Relaxed point defects in NbKO2 (R3m)

Each is one defect in a periodic cell, named by the atoms that it adds and removes. Nearby atoms may have rearranged, and its site needn't be the most stable one. Unless it was free, the lattice is the bulk crystal's, which may come from another functional.

K in place of one O atom (K17Nb16O31, charge +1), loosely relaxed in r2SCAN:
64
Lattice="6.0056 -3.4673 -6.503 0 6.9346 -6.503 6.0056 3.4673 6.503" pbc="T T T"
K 6.006 3.417 -9.715
O 6.006 -0.014 -7.813
O 4.508 2.59 -7.795
O 7.503 2.591 -7.795
O 6.006 5.161 -7.778
O 3.099 5.123 -7.731
O 8.912 5.123 -7.731
Nb 6.006 1.712 -6.517
Nb 4.523 4.296 -6.473
Nb 7.489 4.296 -6.473
Nb 3.006 6.911 -6.497
Nb 6.005 6.914 -6.537
Nb 9.005 6.911 -6.496
O 6.005 -0.002 -5.227
O 4.507 2.567 -5.214
O 7.505 2.567 -5.214
O 2.998 5.178 -5.199
O 6.005 5.202 -5.204
O 9.013 5.178 -5.198
K 4.624 -0.913 -3.273
K 7.388 -0.912 -3.273
K 3.017 1.801 -3.291
K 8.993 1.801 -3.291
K 6.006 1.723 -3.245
K 1.478 4.338 -3.247
K 4.487 4.329 -3.246
K 7.524 4.329 -3.245
K 10.534 4.337 -3.247
K 6.006 6.82 -3.156
K 2.993 6.911 -3.238
K 9.019 6.91 -3.237
O 4.475 0.811 -1.362
O 7.536 0.81 -1.361
O 2.963 3.471 -1.355
O 6.005 3.466 -1.41
O 9.048 3.471 -1.354
O 6.005 8.697 -1.386
O 1.501 0.893 -1.282
O 10.51 0.894 -1.281
O 4.482 6.058 -1.322
O 7.529 6.058 -1.322
Nb 4.46 2.601 -0.14
Nb 7.55 2.6 -0.141
Nb 6.005 5.171 -0.067
Nb 1.498 2.594 -0.016
Nb 10.513 2.594 -0.015
Nb 3.008 5.182 -0.023
Nb 9.003 5.182 -0.023
Nb 4.503 7.779 -0.02
Nb 7.507 7.779 -0.02
O 4.472 0.862 1.25
O 1.499 0.853 1.288
O 7.538 0.863 1.251
O 10.512 0.854 1.288
O 3.034 3.447 1.261
O 8.977 3.447 1.26
O 4.536 6.027 1.261
O 7.474 6.027 1.261
O 6.005 8.656 1.254
K 6.004 2.404 2.19
K 6.005 5.202 3.309
K 4.018 2.71 3.605
K 7.995 2.707 3.604
Nb 6.005 3.459 6.487

K in place of one O atom (K17Nb16O31, charge -1, atomic moments summing to 2 μB), loosely relaxed in r2SCAN:
64
Lattice="6.0056 -3.4673 -6.503 0 6.9346 -6.503 6.0056 3.4673 6.503" pbc="T T T"
K 6.006 3.423 -9.706
O 6.006 -0.001 -7.818
O 4.522 2.597 -7.789
O 7.49 2.597 -7.789
O 6.006 5.146 -7.773
O 3.113 5.115 -7.725
O 8.897 5.115 -7.725
Nb 6.006 1.71 -6.5
Nb 4.527 4.294 -6.453
Nb 7.484 4.293 -6.453
Nb 3.015 6.909 -6.499
Nb 6.005 6.913 -6.527
Nb 8.996 6.909 -6.498
O 6.005 -0.014 -5.217
O 4.509 2.564 -5.186
O 7.503 2.564 -5.186
O 3.003 5.181 -5.181
O 6.005 5.197 -5.169
O 9.007 5.18 -5.18
K 4.609 -0.928 -3.278
K 7.404 -0.928 -3.279
K 3.014 1.76 -3.259
K 8.997 1.761 -3.258
K 1.475 4.347 -3.255
K 10.536 4.346 -3.255
K 6.006 1.705 -3.233
K 4.49 4.339 -3.217
K 7.521 4.339 -3.217
K 2.978 6.897 -3.246
K 6.005 6.914 -3.192
K 9.033 6.897 -3.246
O 4.5 0.733 -1.38
O 7.511 0.732 -1.38
O 2.907 3.518 -1.373
O 6.005 3.454 -1.431
O 9.104 3.519 -1.372
O 6.005 8.687 -1.361
O 1.5 0.867 -1.308
O 10.511 0.868 -1.308
O 4.436 6.087 -1.338
O 7.576 6.087 -1.338
Nb 4.435 2.572 -0.184
Nb 7.575 2.571 -0.183
Nb 6.005 5.181 -0.078
Nb 1.49 2.588 -0.027
Nb 10.521 2.588 -0.027
Nb 3.008 5.184 -0.018
Nb 9.003 5.184 -0.018
Nb 4.498 7.777 -0.011
Nb 7.512 7.777 -0.011
Nb 6.005 10.386 -0.021
O 1.492 0.845 1.285
O 10.518 0.845 1.285
O 4.496 0.884 1.275
O 7.514 0.884 1.275
O 3.004 3.43 1.265
O 9.007 3.43 1.265
O 4.519 6.05 1.281
O 7.492 6.05 1.281
O 6.005 8.663 1.27
K 6.005 2.737 2.048
K 6.005 5.254 3.313
K 4.078 2.591 3.599
K 7.935 2.591 3.597

K in place of one O atom (K17Nb16O31, charge -3), loosely relaxed in r2SCAN:
64
Lattice="6.0056 -3.4673 -6.503 0 6.9346 -6.503 6.0056 3.4673 6.503" pbc="T T T"
K 6.006 3.411 -9.712
O 6.006 0.002 -7.843
O 4.52 2.605 -7.795
O 7.492 2.606 -7.795
O 6.006 5.138 -7.793
O 3.109 5.115 -7.744
O 8.901 5.116 -7.744
Nb 6.006 1.707 -6.505
Nb 4.527 4.296 -6.456
Nb 7.485 4.297 -6.456
Nb 3.019 6.905 -6.503
Nb 8.989 6.906 -6.5
O 6.005 -0.006 -5.213
O 4.505 2.561 -5.182
O 7.505 2.561 -5.182
O 3.005 5.181 -5.175
O 6.005 5.198 -5.155
O 9.006 5.181 -5.174
K 4.626 -0.946 -3.288
K 7.387 -0.944 -3.289
K 1.464 4.358 -3.265
K 10.548 4.357 -3.265
K 6.005 1.713 -3.217
K 3.018 1.786 -3.238
K 8.993 1.786 -3.238
K 4.495 4.333 -3.202
K 7.516 4.333 -3.202
K 2.991 6.905 -3.246
K 6.006 6.895 -3.167
K 9.021 6.904 -3.245
O 4.505 0.708 -1.4
O 7.505 0.709 -1.4
O 6.006 3.453 -1.394
O 2.876 3.555 -1.391
O 9.136 3.557 -1.392
O 6.006 8.691 -1.386
O 1.501 0.873 -1.318
O 10.509 0.874 -1.317
O 4.428 6.086 -1.34
O 7.583 6.085 -1.34
Nb 4.409 2.576 -0.167
Nb 7.603 2.575 -0.166
Nb 6.005 -0.011 -0.037
Nb 1.476 2.592 -0.038
Nb 10.536 2.592 -0.038
Nb 3.027 5.17 -0.02
Nb 6.005 5.166 -0.017
Nb 8.985 5.17 -0.02
Nb 4.496 7.779 -0.019
Nb 7.513 7.779 -0.019
Nb 6.005 10.379 -0.034
O 1.485 0.833 1.291
O 10.526 0.833 1.292
O 4.473 0.868 1.292
O 7.534 0.869 1.296
O 2.937 3.422 1.28
O 9.076 3.422 1.279
O 4.514 6.089 1.315
O 7.496 6.089 1.314
O 6.005 8.667 1.263
K 5.999 2.605 2.091
K 6.006 5.196 3.276
K 4.036 2.655 3.562
K 7.981 2.655 3.557

K in place of one O atom (K17Nb16O31, charge -2, atomic moments summing to 1 μB), loosely relaxed in r2SCAN:
64
Lattice="6.0056 -3.4673 -6.503 0 6.9346 -6.503 6.0056 3.4673 6.503" pbc="T T T"
K 6.006 3.417 -9.715
O 6.006 -0.002 -7.838
O 4.525 2.604 -7.8
O 7.488 2.604 -7.799
O 6.006 5.145 -7.783
O 3.102 5.118 -7.743
O 8.907 5.117 -7.74
Nb 4.529 -0.872 -6.536
Nb 6.006 1.717 -6.507
Nb 4.524 4.299 -6.461
Nb 7.486 4.298 -6.46
Nb 3.01 6.909 -6.507
Nb 8.999 6.91 -6.505
O 6.006 -0.005 -5.219
O 4.517 2.573 -5.183
O 7.496 2.571 -5.183
O 3.001 5.182 -5.186
O 6.005 5.203 -5.171
O 9.009 5.182 -5.184
K 4.629 -0.936 -3.284
K 7.385 -0.935 -3.284
K 10.544 4.349 -3.262
K 1.467 4.351 -3.263
K 6.005 1.716 -3.214
K 3.02 1.783 -3.248
K 8.991 1.782 -3.249
K 4.493 4.333 -3.207
K 7.517 4.334 -3.207
K 2.99 6.901 -3.243
K 6.005 6.883 -3.16
K 9.023 6.9 -3.242
O 4.505 0.723 -1.385
O 7.505 0.725 -1.383
O 2.883 3.534 -1.382
O 6.006 3.463 -1.392
O 9.126 3.533 -1.38
O 6.005 8.691 -1.383
O 1.497 0.871 -1.312
O 10.513 0.873 -1.311
O 4.437 6.068 -1.327
O 7.575 6.069 -1.328
Nb 4.413 2.601 -0.165
Nb 7.596 2.605 -0.156
Nb 6.004 -0.005 -0.035
Nb 1.477 2.595 -0.034
Nb 6.008 5.144 0.003
Nb 2.997 5.174 -0.017
Nb 9.017 5.177 -0.017
Nb 4.501 7.774 -0.019
Nb 7.509 7.774 -0.02
Nb 6.004 10.383 -0.031
O 1.485 0.84 1.283
O 10.525 0.841 1.284
O 4.462 0.86 1.278
O 7.547 0.86 1.283
O 2.939 3.435 1.272
O 9.076 3.438 1.272
O 4.505 6.074 1.301
O 7.508 6.075 1.3
O 6.005 8.665 1.26
K 6.001 2.538 2.103
K 6.007 5.201 3.278
K 4.029 2.661 3.561
K 7.984 2.663 3.551

Nb in place of one K atom (K15Nb17O32, charge +2, atomic moments summing to 1.8 μB), relaxed in r2SCAN:
64
Lattice="6.0056 -3.4673 -6.503 0 6.9346 -6.503 6.0056 3.4673 6.503" pbc="T T T"
Nb 6.006 3.465 -12.968
Nb 6.005 3.468 -8.628
O 6.006 0.001 -7.791
O 4.381 2.537 -7.833
O 7.63 2.538 -7.833
O 3.004 5.2 -7.792
O 9.008 5.2 -7.792
O 6.007 5.345 -7.841
Nb 6.006 1.682 -6.504
Nb 4.452 4.359 -6.499
Nb 7.56 4.359 -6.499
O 6.006 -0.014 -5.225
O 4.503 2.6 -5.24
O 7.508 2.601 -5.24
O 2.991 5.215 -5.22
O 6.006 5.195 -5.244
O 9.02 5.215 -5.219
K 4.488 -0.852 -3.281
K 7.524 -0.852 -3.281
K 1.503 4.319 -3.279
K 10.509 4.318 -3.279
K 3.021 6.944 -3.278
K 8.99 6.944 -3.277
K 3.003 1.736 -3.203
K 6.006 1.736 -3.213
K 9.008 1.736 -3.202
K 4.506 4.333 -3.212
K 7.506 4.333 -3.212
K 6.005 6.931 -3.206
O 1.495 0.863 -1.276
O 4.511 0.877 -1.283
O 7.501 0.877 -1.282
O 10.517 0.863 -1.275
O 3.013 3.469 -1.284
O 6.006 3.466 -1.288
O 8.998 3.469 -1.284
O 4.513 6.056 -1.283
O 7.498 6.056 -1.283
O 6.006 8.673 -1.278
Nb 2.991 0.007 -0.002
Nb 9.021 0.007 -0.001
Nb 6.006 0.055 -0.001
Nb 1.503 2.586 -0.004
Nb 4.506 2.602 0.001
Nb 7.505 2.602 0.002
Nb 10.508 2.586 -0.003
Nb 3.053 5.172 0.003
Nb 6.006 5.191 0.001
Nb 8.958 5.172 0.003
Nb 4.518 7.804 -0.002
Nb 7.494 7.804 -0.002
O 1.511 0.874 1.291
O 4.516 0.874 1.288
O 7.495 0.874 1.288
O 10.502 0.873 1.293
O 3.014 3.474 1.29
O 6.006 3.467 1.293
O 8.997 3.474 1.291
O 4.506 6.057 1.29
O 7.505 6.057 1.29
O 6.006 8.661 1.293
K 4.51 2.604 3.295
K 7.502 2.604 3.295
K 6.005 5.196 3.296

Nb in place of one K atom (K15Nb17O32, charge +4), loosely relaxed in r2SCAN:
64
Lattice="6.0056 -3.4673 -6.503 0 6.9346 -6.503 6.0056 3.4673 6.503" pbc="T T T"
Nb 6.005 3.479 -12.96
Nb 6.028 3.384 -8.547
O 6.004 0.018 -7.784
O 4.331 2.587 -7.844
O 7.7 2.567 -7.85
O 3 5.203 -7.776
O 9.008 5.202 -7.775
O 6 5.311 -7.811
Nb 6 1.691 -6.504
Nb 4.428 4.37 -6.482
Nb 7.57 4.367 -6.485
O 4.502 2.593 -5.26
O 7.507 2.593 -5.263
O 6.008 -0.036 -5.228
O 2.972 5.224 -5.23
O 6.006 5.181 -5.249
O 9.039 5.221 -5.233
K 4.51 -0.878 -3.272
K 7.503 -0.873 -3.271
K 1.516 4.296 -3.289
K 10.495 4.308 -3.283
K 3.049 6.965 -3.303
K 8.972 6.961 -3.299
K 3.009 1.721 -3.208
K 6.005 1.73 -3.22
K 9.002 1.725 -3.205
K 4.506 4.33 -3.203
K 7.505 4.33 -3.204
K 6.008 6.938 -3.207
O 1.487 0.869 -1.256
O 4.51 0.877 -1.276
O 7.499 0.876 -1.274
O 10.522 0.868 -1.256
O 3.009 3.463 -1.268
O 6.006 3.466 -1.274
O 9.002 3.466 -1.269
O 4.519 6.061 -1.269
O 7.493 6.06 -1.271
O 6.005 8.684 -1.26
Nb 2.996 0.024 -0.009
Nb 6.002 0.036 -0.006
Nb 9.016 0.023 -0.007
Nb 1.495 2.589 -0.003
Nb 4.497 2.612 -0.003
Nb 7.514 2.612 -0.003
Nb 10.513 2.591 -0.003
Nb 3.061 5.173 0.007
Nb 6.005 5.194 0.001
Nb 8.953 5.178 0.006
Nb 4.529 7.809 0
Nb 7.482 7.806 -0.001
O 1.519 0.88 1.273
O 4.519 0.875 1.264
O 7.49 0.872 1.264
O 10.494 0.877 1.274
O 3.012 3.47 1.274
O 6.005 3.463 1.269
O 9 3.471 1.274
O 4.509 6.056 1.278
O 7.5 6.053 1.276
O 6.006 8.663 1.293
K 4.51 2.611 3.293
K 7.502 2.609 3.292
K 6.004 5.193 3.291

Nb in place of one K atom (K15Nb17O32, charge -2, atomic moments summing to 1.6 μB), loosely relaxed in r2SCAN:
64
Lattice="6.0056 -3.4673 -6.503 0 6.9346 -6.503 6.0056 3.4673 6.503" pbc="T T T"
Nb 6.008 3.994 -8.386
O 6.005 -0.006 -7.812
O 7.521 2.548 -7.731
O 4.493 2.552 -7.731
O 2.991 5.145 -7.747
O 9.019 5.146 -7.75
Nb 6.006 6.892 -6.571
Nb 2.991 6.917 -6.52
Nb 9.019 6.917 -6.521
Nb 6.007 1.654 -6.437
Nb 4.406 4.248 -6.339
Nb 7.604 4.247 -6.34
O 6.005 -0.092 -5.228
O 2.906 5.265 -5.161
O 9.106 5.264 -5.162
O 4.512 2.473 -5.115
O 7.502 2.472 -5.116
O 6.008 5.171 -5.141
K 4.297 -0.856 -3.425
K 7.717 -0.85 -3.426
K 2.958 1.755 -3.209
K 9.055 1.758 -3.207
K 4.485 4.316 -3.189
K 7.527 4.314 -3.191
K 1.418 4.461 -3.231
K 10.594 4.464 -3.23
K 2.868 6.942 -3.239
K 6.005 6.903 -3.249
K 9.14 6.94 -3.238
K 6.005 1.56 -3.148
O 6.011 -0.991 -1.884
O 1.487 0.834 -1.337
O 10.525 0.833 -1.338
O 4.433 0.904 -1.287
O 7.579 0.904 -1.289
O 6.006 3.44 -1.318
O 2.998 3.468 -1.322
O 9.013 3.469 -1.319
O 4.496 6.055 -1.308
O 7.514 6.054 -1.307
O 6.006 8.649 -1.315
Nb 1.509 2.567 -0.044
Nb 4.508 2.579 -0.016
Nb 7.502 2.573 -0.017
Nb 10.503 2.566 -0.043
Nb 3.033 5.163 0.012
Nb 6.004 5.179 -0.012
Nb 8.981 5.167 0.013
Nb 4.532 7.781 0.007
Nb 7.478 7.781 0.007
Nb 6.006 10.382 0.004
O 1.516 0.873 1.224
O 10.494 0.87 1.222
O 4.484 0.85 1.293
O 7.526 0.847 1.294
O 6.006 3.447 1.295
O 3.066 3.463 1.255
O 8.945 3.463 1.254
O 4.528 6.044 1.31
O 7.481 6.043 1.31
O 6.005 8.642 1.255
K 4.529 2.552 3.297
K 7.487 2.553 3.298
K 6.006 5.221 3.275

Nb in place of one K atom (K15Nb17O32, charge -4, atomic moments summing to 1.6 μB), loosely relaxed in r2SCAN:
64
Lattice="6.0056 -3.4673 -6.503 0 6.9346 -6.503 6.0056 3.4673 6.503" pbc="T T T"
Nb 6.006 3.468 -12.993
Nb 6.004 3.466 -8.548
O 6.007 -0.029 -7.792
O 4.244 2.434 -7.829
O 7.767 2.436 -7.824
O 2.972 5.218 -7.793
O 9.04 5.217 -7.794
O 6.004 5.492 -7.821
Nb 6.01 1.733 -6.598
Nb 4.502 4.338 -6.6
Nb 7.512 4.332 -6.598
O 6.004 -0.171 -5.151
O 4.52 2.61 -5.246
O 7.496 2.607 -5.242
O 6.007 5.192 -5.242
O 9.161 5.29 -5.151
O 2.846 5.29 -5.147
K 4.505 -0.931 -3.257
K 7.506 -0.931 -3.256
K 6.006 1.679 -3.273
K 1.446 4.368 -3.258
K 4.455 4.364 -3.279
K 7.557 4.364 -3.277
K 10.564 4.367 -3.261
K 2.941 6.967 -3.259
K 9.071 6.967 -3.261
K 3.02 1.743 -3.208
K 8.994 1.743 -3.206
K 6.006 6.922 -3.21
O 1.496 0.866 -1.329
O 4.504 0.9 -1.294
O 7.508 0.9 -1.295
O 10.516 0.866 -1.329
O 3.035 3.448 -1.293
O 8.977 3.448 -1.293
O 6.006 3.465 -1.328
O 4.536 6.059 -1.301
O 7.476 6.06 -1.302
O 6.006 8.674 -1.323
Nb 2.991 0.009 0.004
Nb 9.019 0.01 0.003
Nb 6.006 0.062 0.036
Nb 1.508 2.586 0.003
Nb 4.509 2.601 0.007
Nb 7.502 2.601 0.007
Nb 10.503 2.587 0.002
Nb 3.065 5.169 0.034
Nb 6.006 5.199 0.007
Nb 8.949 5.171 0.034
Nb 4.52 7.803 0.002
Nb 7.492 7.803 0.002
O 10.494 0.879 1.25
O 6.005 8.651 1.248
O 1.516 0.879 1.25
O 4.503 0.9 1.333
O 7.508 0.9 1.333
O 3.032 3.453 1.334
O 6.006 3.467 1.326
O 8.979 3.454 1.333
O 4.534 6.055 1.338
O 7.478 6.056 1.339
K 4.496 2.596 3.305
K 7.515 2.596 3.304
K 6.006 5.217 3.302

Nb in place of one K atom (K15Nb17O32, charge +1, atomic moments summing to 0.9 μB), loosely relaxed in r2SCAN:
64
Lattice="6.0056 -3.4673 -6.503 0 6.9346 -6.503 6.0056 3.4673 6.503" pbc="T T T"
Nb 6.007 3.458 -12.98
Nb 5.918 3.747 -8.477
O 6.272 5.559 -8.007
O 6 -0.012 -7.795
O 4.453 2.46 -7.794
O 7.49 2.529 -7.794
O 2.994 5.153 -7.773
O 9.031 5.183 -7.78
Nb 5.999 1.629 -6.451
Nb 7.577 4.338 -6.476
Nb 2.998 6.924 -6.517
Nb 4.403 4.257 -6.437
O 6.008 5.179 -5.259
O 6.014 -0.062 -5.206
O 4.509 2.521 -5.175
O 7.511 2.585 -5.204
O 2.945 5.237 -5.193
O 9.037 5.235 -5.207
K 7.659 -0.799 -3.393
K 4.46 -0.836 -3.296
K 1.452 4.385 -3.266
K 10.537 4.365 -3.278
K 2.93 6.943 -3.26
K 9.013 6.931 -3.26
K 2.977 1.748 -3.202
K 6.022 1.704 -3.184
K 9.037 1.763 -3.205
K 4.495 4.336 -3.212
K 7.509 4.336 -3.209
K 5.988 6.917 -3.226
O 1.491 0.843 -1.304
O 10.52 0.85 -1.294
O 4.499 0.878 -1.297
O 7.535 0.901 -1.28
O 3.002 3.48 -1.31
O 6.009 3.463 -1.298
O 9 3.463 -1.285
O 4.492 6.063 -1.3
O 7.495 6.053 -1.284
O 6.003 8.662 -1.291
Nb 5.992 0.047 -0.008
Nb 9.036 0.006 -0.004
Nb 1.509 2.571 -0.029
Nb 4.503 2.602 -0.018
Nb 7.507 2.589 0.004
Nb 10.507 2.57 -0.008
Nb 3.025 5.183 -0.007
Nb 5.994 5.19 -0.005
Nb 8.957 5.155 0.025
Nb 4.519 7.798 -0.006
Nb 7.476 7.79 0.005
O 1.52 0.876 1.257
O 4.493 0.876 1.282
O 7.508 0.86 1.294
O 10.498 0.873 1.274
O 3.04 3.484 1.253
O 5.999 3.459 1.287
O 8.986 3.451 1.297
O 7.48 6.05 1.302
O 4.496 6.055 1.285
O 5.994 8.651 1.278
K 4.534 2.586 3.288
K 7.507 2.58 3.3
K 6.003 5.199 3.286

Nb in place of one K atom (K15Nb17O32, charge -1, atomic moments summing to 0.8 μB), loosely relaxed in r2SCAN:
64
Lattice="6.0056 -3.4673 -6.503 0 6.9346 -6.503 6.0056 3.4673 6.503" pbc="T T T"
Nb 6.008 4.09 -8.337
O 6.006 -0.009 -7.808
O 4.518 2.564 -7.734
O 7.495 2.563 -7.735
O 2.983 5.145 -7.745
O 9.029 5.146 -7.745
Nb 6.006 6.887 -6.583
Nb 0.001 6.913 -6.486
Nb 2.987 6.912 -6.511
Nb 9.024 6.913 -6.511
Nb 6.006 1.641 -6.44
Nb 4.396 4.247 -6.339
Nb 7.613 4.247 -6.342
O 6.006 -0.082 -5.223
O 6.005 5.159 -5.153
O 9.092 5.25 -5.158
O 2.918 5.251 -5.157
O 4.512 2.468 -5.125
O 7.5 2.468 -5.125
K 4.219 -0.822 -3.434
K 7.793 -0.821 -3.433
K 6.006 6.893 -3.25
K 2.948 1.769 -3.207
K 9.065 1.769 -3.207
K 4.493 4.306 -3.184
K 7.518 4.306 -3.184
K 1.418 4.467 -3.224
K 10.593 4.467 -3.224
K 2.886 6.934 -3.225
K 9.125 6.933 -3.225
K 6.006 1.555 -3.149
O 6.005 -0.972 -2.009
O 1.485 0.831 -1.321
O 10.527 0.831 -1.321
O 4.427 0.888 -1.286
O 7.584 0.887 -1.286
O 6.006 3.429 -1.32
O 2.993 3.467 -1.319
O 9.018 3.467 -1.318
O 4.499 6.052 -1.304
O 7.513 6.053 -1.304
O 6.006 8.646 -1.3
Nb 1.507 2.566 -0.037
Nb 4.51 2.569 -0.024
Nb 7.502 2.568 -0.024
Nb 10.505 2.565 -0.036
Nb 3.037 5.167 0.005
Nb 6.006 5.17 -0.015
Nb 8.976 5.168 0.005
Nb 4.533 7.777 0.012
Nb 7.478 7.778 0.012
O 1.513 0.871 1.25
O 3.079 3.468 1.236
O 8.933 3.468 1.236
O 4.497 0.836 1.283
O 7.514 0.836 1.283
O 10.499 0.87 1.25
O 6.006 3.438 1.283
O 4.53 6.038 1.303
O 7.482 6.038 1.303
O 6.005 8.64 1.266
K 4.555 2.555 3.299
K 7.457 2.554 3.299
K 6.006 5.221 3.276

Nb in place of one K atom (K15Nb17O32, charge -3, atomic moments summing to 2.5 μB), loosely relaxed in r2SCAN:
64
Lattice="6.0056 -3.4673 -6.503 0 6.9346 -6.503 6.0056 3.4673 6.503" pbc="T T T"
Nb 6.006 3.466 -12.987
Nb 6.005 3.488 -8.474
O 6.005 -0.053 -7.8
O 4.271 2.423 -7.82
O 7.743 2.432 -7.818
O 2.967 5.224 -7.796
O 9.047 5.223 -7.797
O 6.002 5.517 -7.838
Nb 6.003 1.666 -6.585
Nb 4.48 4.348 -6.611
Nb 7.539 4.341 -6.61
O 4.522 2.607 -5.262
O 7.49 2.604 -5.262
O 6.009 5.182 -5.271
O 6.006 -0.118 -5.164
O 2.872 5.276 -5.152
O 9.134 5.275 -5.154
K 4.501 -0.919 -3.264
K 7.509 -0.92 -3.262
K 6.006 1.697 -3.252
K 1.447 4.365 -3.262
K 4.464 4.359 -3.27
K 7.548 4.358 -3.268
K 10.564 4.364 -3.264
K 2.941 6.962 -3.257
K 9.073 6.96 -3.256
K 3.017 1.745 -3.208
K 8.995 1.745 -3.208
K 6.006 6.917 -3.211
O 1.495 0.862 -1.321
O 4.502 0.903 -1.289
O 7.51 0.903 -1.289
O 10.517 0.862 -1.322
O 8.981 3.45 -1.29
O 3.029 3.45 -1.291
O 6.006 3.469 -1.321
O 4.528 6.06 -1.297
O 7.484 6.061 -1.297
O 6.006 8.674 -1.316
Nb 2.99 0.011 0.006
Nb 9.021 0.01 0.006
Nb 6.007 0.067 0.036
Nb 1.508 2.578 0.001
Nb 4.51 2.604 0.009
Nb 7.502 2.604 0.009
Nb 10.503 2.578 0.002
Nb 3.059 5.169 0.032
Nb 6.005 5.201 0.005
Nb 8.953 5.171 0.032
Nb 4.519 7.807 0.004
Nb 7.493 7.807 0.004
O 1.512 0.878 1.26
O 4.504 0.897 1.33
O 7.509 0.897 1.33
O 10.499 0.877 1.26
O 3.026 3.457 1.325
O 6.006 3.471 1.318
O 8.985 3.458 1.324
O 4.527 6.056 1.328
O 7.484 6.057 1.328
O 6.005 8.651 1.253
K 4.5 2.598 3.3
K 7.512 2.597 3.3
K 6.006 5.208 3.293

Nb in place of one O atom (K16Nb17O31, charge +1), loosely relaxed in r2SCAN:
64
Lattice="6.0056 -3.4673 -6.503 0 6.9346 -6.503 6.0056 3.4673 6.503" pbc="T T T"
K 6.006 3.462 -9.744
O 6.006 -0.021 -7.856
O 4.494 2.612 -7.843
O 7.518 2.612 -7.843
O 3.008 5.21 -7.796
O 6.006 5.234 -7.811
O 9.004 5.21 -7.796
Nb 6.006 1.73 -6.597
Nb 3.021 1.76 -6.504
Nb 8.991 1.76 -6.505
Nb 4.506 4.337 -6.538
Nb 7.506 4.337 -6.538
Nb 2.997 6.926 -6.494
Nb 6.005 6.905 -6.468
Nb 9.015 6.925 -6.494
O 6.006 -0.104 -5.336
O 4.532 2.626 -5.264
O 7.48 2.625 -5.264
O 2.993 5.202 -5.23
O 6.006 5.182 -5.236
O 9.018 5.202 -5.229
O 3.138 0.093 -5.141
O 8.874 0.093 -5.141
K 6.006 1.42 -3.672
K 4.426 4.432 -3.33
K 7.585 4.431 -3.329
K 4.486 -0.901 -3.19
K 7.526 -0.901 -3.19
K 3.023 1.774 -3.186
K 8.989 1.774 -3.186
K 1.504 4.326 -3.22
K 10.508 4.326 -3.22
K 2.993 6.948 -3.21
K 9.019 6.948 -3.209
K 6.006 6.906 -3.142
Nb 6.006 2.784 -1.584
O 1.52 0.852 -1.294
O 10.491 0.853 -1.294
O 4.596 0.973 -1.268
O 7.416 0.973 -1.267
O 4.489 6.057 -1.269
O 7.522 6.056 -1.269
O 6.006 8.651 -1.278
O 3.031 3.464 -1.236
O 8.98 3.464 -1.236
Nb 1.488 2.576 -0.033
Nb 10.524 2.576 -0.033
Nb 6.005 5.156 0.031
Nb 4.504 7.789 0.005
Nb 7.508 7.789 0.005
Nb 6.005 10.385 -0.001
Nb 4.389 2.609 0.245
Nb 7.623 2.608 0.247
O 1.494 0.858 1.29
O 10.517 0.858 1.29
O 4.451 6.075 1.302
O 7.56 6.074 1.302
O 6.005 8.658 1.299
O 4.523 0.778 1.365
O 7.489 0.777 1.366
O 6.006 3.455 1.471
K 6.006 5.213 3.28
K 4.5 2.592 3.372
K 7.512 2.592 3.372

Nb in place of one O atom (K16Nb17O31, charge -1), loosely relaxed in r2SCAN:
64
Lattice="6.0056 -3.4673 -6.503 0 6.9346 -6.503 6.0056 3.4673 6.503" pbc="T T T"
Nb 6.014 3.473 -12.989
K 5.996 3.463 -9.712
O 6.01 0.01 -7.777
O 4.526 2.593 -7.797
O 7.479 2.613 -7.776
O 6.015 5.149 -7.805
O 3.037 5.164 -7.778
O 8.929 5.182 -7.723
Nb 4.544 -0.858 -6.493
Nb 3.026 1.737 -6.496
Nb 6.018 1.724 -6.483
Nb 4.51 4.299 -6.492
Nb 7.501 4.308 -6.469
Nb 10.506 4.337 -6.487
Nb 3.015 6.901 -6.48
Nb 5.962 6.853 -6.479
Nb 8.982 6.951 -6.463
O 6.044 -0.005 -5.186
O 4.521 2.593 -5.179
O 7.524 2.579 -5.181
O 6.035 5.137 -5.199
O 2.97 5.15 -5.209
O 9.011 5.22 -5.174
O 4.503 7.336 -4.988
K 2.983 1.735 -3.26
K 6.035 1.715 -3.252
K 1.429 4.378 -3.277
K 4.486 4.411 -3.266
K 7.596 4.358 -3.253
K 4.542 -0.906 -3.243
K 7.506 -0.871 -3.246
K 9.042 1.722 -3.248
K 10.547 4.34 -3.229
K 2.926 6.918 -3.165
K 9.016 6.939 -3.2
K 6.075 6.869 -3.094
O 6.148 3.532 -1.489
O 4.531 0.733 -1.374
O 2.781 3.593 -1.43
O 7.49 0.817 -1.298
O 1.501 0.855 -1.282
O 9.121 3.532 -1.334
O 4.477 6.114 -1.306
O 7.567 6.066 -1.276
O 6.017 8.678 -1.277
O 10.508 0.914 -1.244
Nb 4.475 2.708 -0.504
Nb 7.594 2.632 -0.087
Nb 1.519 2.588 -0.02
Nb 3.013 5.223 -0.028
Nb 6.019 5.181 -0.005
Nb 7.513 7.788 0.001
O 3.179 3.392 1.187
O 1.515 0.863 1.306
O 7.374 0.95 1.34
O 10.508 0.868 1.317
O 9.068 3.463 1.273
O 4.506 6.074 1.287
O 7.521 6.082 1.301
O 5.999 8.681 1.294
Nb 5.521 2.343 1.482
K 6.032 5.251 3.317
K 7.669 2.622 3.393
K 4.315 2.633 3.67
